Relaxed surfaces of KY2C4N7 (P21/m)

Miller indices refer to the conventional cell with roughly a = 20.8 Å, b = 3.8 Å, c = 5.2 Å, beta = 96.2°. A slab's termination, or an adsorbate's site, needn't be the most stable one. Unless it was free, the lattice is the bulk crystal's, which may come from another functional.

A (31-1) slab (32 C, 8 K, 56 N and 16 Y atoms), relaxed in r2SCAN:
112
Lattice="6.4424 0 0 -1.7294 22.4847 0 0 0 27.981" pbc="T T F"
N 1.541 14.424 8.111
C 2.586 15.007 8.343
N 0.543 17.32 8.427
Y -0.513 15.38 8.523
N 3.654 15.551 8.632
C 1.506 17.867 8.915
K 2.42 12.072 9.041
N -0.89 12.925 8.957
N 5.552 0.128 9.184
C 5.445 11.79 9.212
N -0.591 20.417 9.231
N 2.509 18.364 9.448
C 0.138 0.686 9.559
C 0.411 20.81 9.738
Y 3.495 1.092 9.762
N 4.628 3.014 9.797
N 1.162 1.217 9.978
Y 3.666 20.294 9.952
K 5.147 8.967 10.129
C 1.972 9.354 10.17
C 5.609 3.527 10.283
N 1.471 8.31 10.32
N 1.466 21.261 10.274
N 3.406 6.2 10.623
N 0.19 3.99 10.81
N -0.824 15.635 10.767
Y 3.423 16.659 10.908
C 4.446 6.425 11.182
C 0.186 16.16 11.251
N 4.638 18.589 11.308
Y 1.259 5.939 11.378
N 3.061 14.141 11.537
N 5.517 6.76 11.732
N 1.19 16.604 11.746
C -0.819 18.977 11.914
N 3.286 1.273 12.048
C 2.984 13.058 11.968
K -0.126 13.272 11.978
N 3.675 21.46 12.03
Y 1.079 2.294 12.296
N 0.168 19.365 12.521
C 4.28 1.808 12.569
C 4.659 21.907 12.576
N 2.236 4.237 12.747
Y 1.375 21.32 12.723
N 5.252 2.286 13.091
K 2.782 10.237 13.093
C -0.384 10.564 13.093
N -0.791 22.405 13.118
C 3.234 4.635 13.334
N 1.315 7.179 13.387
N -0.71 9.477 13.366
N 3.428 16.727 13.368
N 4.227 5.027 13.921
Y 1.253 17.687 13.9
C 2.297 7.532 14.016
C 4.409 17.16 13.965
Y 5.454 7.005 14.081
N 2.48 19.665 14.06
N 3.279 7.964 14.614
N 0.974 15.215 14.615
N -1.051 17.513 14.594
C 3.473 20.057 14.647
N 1.055 2.287 14.863
C 0.648 14.128 14.888
K 3.924 14.455 14.889
N 1.455 22.406 14.89
N 4.471 20.455 15.234
Y 5.331 3.372 15.258
C 4.156 0.399 15.412
C 2.048 2.785 15.405
N 0.096 5.327 15.46
Y -0.815 22.398 15.685
N 5.15 0.934 15.933
N 3.031 3.232 15.951
K 0.391 11.42 16.003
C 3.722 11.634 16.013
C 1.083 5.715 16.067
N 5.516 8.087 16.235
N 1.19 17.932 16.249
N 3.645 10.551 16.444
Y -0.995 18.753 16.603
N 2.069 6.103 16.673
C 0.079 8.532 16.73
C 2.261 18.267 16.799
Y 3.283 8.033 17.073
N 1.089 9.057 17.214
N 0.074 20.701 17.171
N 3.301 18.492 17.358
N 5.24 3.431 17.707
N -1.206 16.382 17.661
C 1.097 21.165 17.698
C 4.735 15.338 17.811
K 1.56 15.725 17.852
N 0.832 0.991 18.003
Y 3.041 4.398 18.029
Y 4.941 1.116 18.219
C -0.147 3.882 18.243
N 2.079 21.677 18.184
C 1.856 1.521 18.422
N 4.198 6.328 18.533
N 2.884 2.079 18.797
N 0.856 4.275 18.75
C 1.262 12.902 18.769
K 4.287 12.62 18.94
N 1.154 11.767 19.024
C 5.201 6.825 19.066
N 3.052 9.141 19.349
Y 0.778 9.312 19.458
N -0.279 7.372 19.554
C 4.121 9.685 19.638
N 5.165 10.268 19.87

A (110) slab (24 C, 6 K, 42 N and 12 Y atoms), relaxed in r2SCAN with the first 34 atoms held:
84
Lattice="5.2129 0 0 -1.8521 21.3135 0 0 0 26.5152" pbc="T T F"
N 2.32 13.743 11.233
C 3.533 13.934 11.267
N -0.468 14.029 11.284
N 3.829 4.596 11.505
C -0.172 4.691 11.523
N 1.041 4.882 11.557
K 0.243 7.498 12.029
N 2.778 18.5 12.091
C -1.246 18.705 12.129
N -0.033 18.958 12.174
Y 2.069 0.107 12.619
C 0.423 10.416 12.556
N 0.701 11.533 12.757
N 3.618 1.843 12.932
C 4.833 1.988 12.958
N 0.832 2.132 12.984
Y 0.98 14.081 13.217
Y 2.381 3.871 13.298
N 2.529 15.82 13.531
C 3.741 15.963 13.557
N -0.257 16.108 13.583
N 2.66 6.419 13.758
Y 1.292 17.844 13.897
C 2.938 7.536 13.959
N 1.542 20.307 14.341
C 2.755 20.56 14.387
N -1.27 20.766 14.424
K 3.118 10.454 14.486
N 2.32 13.07 14.958
C 3.533 13.261 14.993
N -0.468 13.356 15.01
N 3.829 3.923 15.231
C -0.172 4.018 15.248
N 1.041 4.209 15.282
K 2.422 7.621 7.347
N 3.706 5.404 7.814
C -0.356 5.674 8.137
N 0.606 13.197 8.168
C 0.042 12.179 8.304
N 0.782 5.974 8.469
C -1.146 19.605 8.501
N 0.043 19.983 8.46
N 2.924 19.25 8.579
N 0.909 2.783 8.929
N 3.698 2.485 9.04
C 4.906 2.644 8.985
Y 2.149 0.849 9.073
Y 2.364 4.701 9.511
N 2.559 16.485 9.628
C 3.764 16.66 9.64
N -0.235 16.823 9.643
Y 0.99 14.882 9.701
Y 1.316 18.67 10.029
N 2.852 7.173 10.182
C 3.011 8.326 10.271
K 3.427 11.126 10.49
C 4.648 0.022 10.722
N 0.615 0.262 10.74
N 1.591 21.057 10.699
N 2.746 17.69 15.775
C -1.288 17.929 15.793
N -0.083 18.208 15.816
K -0.066 6.826 16.025
C 0.35 9.626 16.244
N 0.508 10.779 16.333
Y 0.193 20.596 16.486
Y 2.371 3.07 16.815
N 3.596 1.129 16.872
C 4.81 1.292 16.875
N 0.802 1.467 16.888
Y 0.997 13.251 17.004
Y 1.212 17.103 17.442
C 3.668 15.308 17.53
N -0.338 15.466 17.475
N 2.452 15.168 17.586
N -1.415 20.015 17.936
N 2.579 11.977 18.046
C 2.654 19.66 18.014
N 1.466 19.282 18.055
C 3.319 5.773 18.211
N 2.755 4.754 18.347
C 3.717 12.278 18.378
N -0.345 12.548 18.701
K 0.939 10.33 19.168

A (211) slab (32 C, 8 K, 56 N and 16 Y atoms), relaxed in r2SCAN with the first 40 atoms held:
112
Lattice="6.4424 0 0 -3.4922 22.1807 0 0 0 27.2052" pbc="T T F"
N 0.892 9.339 11.675
N 3.314 11.328 11.746
N -1.352 21.476 11.653
C 4.404 1.935 11.825
C -0.866 14.012 11.933
N -2.645 18.605 12.146
N 1.411 16.789 12.162
C -0.369 21.383 12.376
C 4.296 11.279 12.483
N 5.386 1.886 12.563
N 1.365 3.875 12.633
Y 1.118 11.734 12.673
N 0.117 13.918 12.655
C -1.664 18.617 12.904
K 4.74 4.552 12.984
Y 1.613 19.108 13.115
N 0.612 21.29 13.097
C 1.59 4.896 13.157
N -1.166 11.139 13.188
N 3.686 15.811 13.573
N -0.702 18.587 13.632
N 1.199 1.079 14.017
C 4.886 7.322 14.048
N 2.372 13.109 14.108
Y 1.371 15.29 14.09
K 1.736 7.665 14.221
C -1.795 15.782 14.301
Y 5.357 0.484 14.532
N 2.866 20.48 14.55
N 5.11 8.342 14.572
N 1.09 10.332 14.642
C 2.18 0.938 14.722
C 3.352 13.015 14.829
N 1.573 17.609 15.043
N -0.814 15.793 15.059
C -2.593 20.387 15.273
C 2.072 10.283 15.38
N 3.161 0.89 15.459
N 5.583 2.879 15.53
N 4.335 12.922 15.552
C 2.425 12.56 6.466
K -0.482 12.92 6.96
N 2.973 12.649 7.496
N 1.603 17.949 7.791
N 0.283 15.232 8.319
N 5.664 3.563 8.423
C 2.629 17.865 8.399
Y -0.486 17.403 8.552
N 4.509 0.698 8.705
C 0.268 3.133 8.849
Y 3.607 2.717 9.02
C 1.297 15.082 8.976
N -2.741 17.817 9.063
C 5.483 0.36 9.335
N 1.35 2.782 9.351
N -1.187 11.644 9.351
N -0.476 19.578 9.382
N 2.328 14.957 9.655
C -0.077 11.864 9.812
N 3.684 5.035 9.921
Y 3.258 12.76 9.877
N 0.047 0.037 9.995
K 0.828 5.619 10.106
C 0.547 19.64 10.062
C 4.067 6.093 10.236
N 1.043 12.074 10.28
Y -2.589 20.095 10.281
K 4.518 9.011 10.735
N 1.555 19.6 10.745
N -0.584 16.817 10.76
Y 3.552 16.28 11.138
N 3.387 2.107 11.177
C 0.987 8.294 11.163
N -1.852 14.15 11.222
C 0.405 16.779 11.452
Y 1.137 1.464 11.568
Y -1.104 10.754 15.637
C 2.579 17.619 15.753
C 5.489 3.923 16.043
N 3.089 10.111 16.028
N -1.607 20.249 15.983
Y -0.568 18.118 16.067
N 3.568 17.581 16.445
K 1.958 3.206 16.47
N 1.428 14.799 16.461
N 5.432 0.144 16.926
Y -0.869 14.303 16.924
C 2.409 6.125 16.969
K -0.795 6.599 17.099
C 2.437 14.759 17.143
N -0.013 12.181 17.211
N 2.792 7.183 17.284
Y -0.274 21.639 17.329
C 0.111 0.354 17.393
N 0.656 19.441 17.551
N 3.459 14.82 17.823
N 1.221 0.574 17.854
N -1.316 9.436 17.854
C 0.993 11.858 17.871
N -0.717 16.582 18.142
Y 2.869 9.501 18.186
C 1.687 19.317 18.229
C -0.234 9.085 18.357
N 1.966 11.52 18.5
Y 3.47 16.995 18.653
N 0.812 8.655 18.782
C 0.354 16.534 18.806
N 2.7 19.167 18.886
N 1.381 16.45 19.414
N 0.01 21.75 19.709
K -2.977 21.478 20.245
C 0.558 21.839 20.74

A (311) slab (32 C, 8 K, 56 N and 16 Y atoms), relaxed in r2SCAN with the first 46 atoms held:
112
Lattice="6.4424 0 0 -1.2679 23.3573 0 0 0 28.1276" pbc="T T F"
C 2.654 16.473 11.831
K 0.522 4.146 11.882
C 1.359 13.662 12.011
C 3.815 4.465 12.096
C 0.078 10.883 12.219
N 3.423 0.571 12.476
Y 3.343 11.31 12.463
N 3.635 16.39 12.584
N 2.342 13.48 12.717
N 0.873 21.104 12.66
N -0.421 18.194 12.793
N 1.059 10.656 12.901
Y -0.128 23.274 12.914
C 4.404 0.344 13.158
C 0.668 6.762 13.281
C 1.856 20.922 13.366
K 3.96 7.081 13.495
C 0.561 18.112 13.546
Y 3.837 18.573 13.817
N 5.386 0.205 13.884
N 0.892 7.71 13.927
N -0.532 15.245 13.862
N 4.596 12.497 14.058
N 2.836 20.74 14.069
N 1.365 2.17 14.2
N 3.314 9.675 14.244
Y 3.595 14.664 14.311
N 1.522 17.992 14.265
K 4.74 2.798 14.632
C 0.429 15.125 14.581
C 1.59 3.117 14.846
C 5.577 12.314 14.762
C 4.296 9.535 14.97
Y 1.118 9.963 15.214
N -0.069 22.58 15.227
N 1.411 15.042 15.334
N 5.091 19.756 15.41
N 0.117 12.132 15.468
N 3.797 16.846 15.544
N 5.277 9.309 15.651
Y 4.09 21.926 15.664
C 0.912 22.354 15.909
C 4.886 5.414 16.032
C -0.369 19.574 16.116
K 1.736 5.733 16.246
C 4.779 16.764 16.297
C 5.382 10.209 7.223
K 2.343 10.205 7.386
N 5.091 11.187 7.795
N 3.837 18.161 8.381
N 2.581 15.4 8.572
Y 1.746 17.47 9.034
C 4.857 17.972 8.978
C 3.606 15.122 9.147
N 1.085 11.69 9.218
N -0.519 17.816 9.635
C 2.175 11.908 9.716
Y 5.499 12.663 9.8
N 4.668 14.858 9.753
K -0.295 8.953 9.94
N 3.258 22.787 9.852
N 5.608 2.334 10.055
C 2.733 8.603 10.099
N 3.293 12.039 10.207
N 1.74 19.513 10.172
Y 3.552 1.355 10.381
C 0.214 1.821 10.387
C 4.21 22.408 10.498
N 1.294 1.393 10.815
C 2.761 19.481 10.855
N 3.245 8.985 11.079
N 1.665 16.595 11.149
Y -0.374 19.896 11.135
N 5.189 22.041 11.17
N 0.369 13.88 11.329
N 3.421 3.617 11.399
N 5.52 11.049 11.526
Y -0.652 16.011 11.475
N 3.769 19.35 11.528
N 3.663 13.887 16.6
N 1.912 22.188 16.601
N 5.279 6.262 16.728
Y 1.642 17.225 16.653
N 0.621 19.357 16.799
N 5.455 0.895 17.048
N 2.243 11.195 16.958
Y 1.364 13.34 16.992
N -0.675 16.641 16.979
N 0.963 8.486 17.313
C 4.671 13.756 17.273
C 3.223 10.828 17.629
C 2.044 8.058 17.741
Y 5.148 8.524 17.746
N 4.14 21.197 17.92
C 5.967 1.277 18.029
N 5.693 13.724 17.956
N 3.092 7.546 18.073
K 2.553 0.927 18.188
N 4.174 10.45 18.275
Y 1.933 20.574 18.328
N 2.764 18.379 18.374
C 5.257 21.328 18.412
N 1.509 15.421 18.492
N -0.095 21.547 18.91
C 3.826 18.115 18.981
C 2.575 15.264 19.15
Y -0.756 15.767 19.094
N 4.851 17.837 19.556
N 3.595 15.076 19.746
N 2.341 22.05 20.333
K 5.089 23.032 20.742
C 2.05 23.028 20.904

A (210) slab (24 C, 6 K, 42 N and 12 Y atoms), relaxed in r2SCAN with the first 36 atoms held:
84
Lattice="5.2129 0 0 -1.8521 22.2993 0 0 0 27.145" pbc="T T F"
C 0.423 8.831 11.341
C 2.755 19.812 11.28
N -1.27 20.008 11.351
N 0.701 9.898 11.726
N 2.66 4.689 11.858
C 2.938 5.757 12.244
N 2.778 16.879 12.233
C -1.246 17.075 12.304
N -0.033 17.317 12.392
Y 0.98 12.334 12.605
N 3.829 1.983 12.893
C -0.172 2.073 12.926
N 1.041 2.256 12.992
N 2.529 13.996 13.205
Y 0.216 19.671 13.241
K 3.118 8.546 13.25
C 3.741 14.133 13.255
N -0.257 14.272 13.305
N 1.766 21.33 13.84
K 0.243 4.756 13.895
Y 1.292 15.931 13.904
C 2.981 21.468 13.89
N -1.021 21.606 13.94
N 2.32 11.046 14.153
C 3.533 11.229 14.219
N -0.468 11.32 14.252
Y 2.381 0.968 14.54
N 1.542 18.285 14.753
C 2.755 18.527 14.841
C 0.423 7.545 14.901
N -1.27 18.723 14.912
N 0.701 8.613 15.287
N 2.66 3.404 15.419
C 2.938 4.472 15.804
N 2.778 15.593 15.794
C -1.246 15.79 15.865
N 0.556 12.167 7.558
C -0.001 11.15 7.723
N 2.873 18.196 8.843
C -1.192 18.541 8.816
N 0 18.906 8.834
N 3.426 3.493 9.235
Y 0.939 13.731 9.23
K 1.816 5.575 9.347
N 2.512 15.313 9.429
C 3.716 15.49 9.461
N -0.285 15.653 9.482
K 3.282 9.93 9.603
C 4.572 3.514 9.675
Y 0.255 20.944 9.823
N 0.84 0.513 10.05
N 3.618 0.324 10.096
C 4.833 0.426 10.076
N 0.482 3.547 10.153
Y 1.274 17.384 10.197
N 2.298 12.392 10.539
C 3.503 12.601 10.642
N -0.503 12.703 10.708
Y 2.271 2.376 10.898
N 1.538 19.597 11.24
N -0.029 16.005 15.905
Y 1.09 10.927 16.247
N 3.864 0.599 16.437
C 5.071 0.701 16.503
N 1.063 0.91 16.606
Y 0.234 18.218 16.948
N 2.879 9.755 16.992
N -0.258 12.978 17.049
N 2.521 12.789 17.095
C 3.74 12.877 17.069
Y 1.254 14.657 17.322
K 0.079 3.373 17.542
C 4.002 9.789 17.47
N 1.794 19.949 17.663
C 3.006 20.111 17.684
N -1.003 20.289 17.716
K 1.545 7.727 17.798
N -0.065 9.809 17.91
Y 0.569 21.871 17.915
N 1.508 16.696 18.311
C 2.7 17.061 18.329
N -1.364 17.406 18.302
C 3.362 2.152 19.422
N 2.805 1.135 19.587
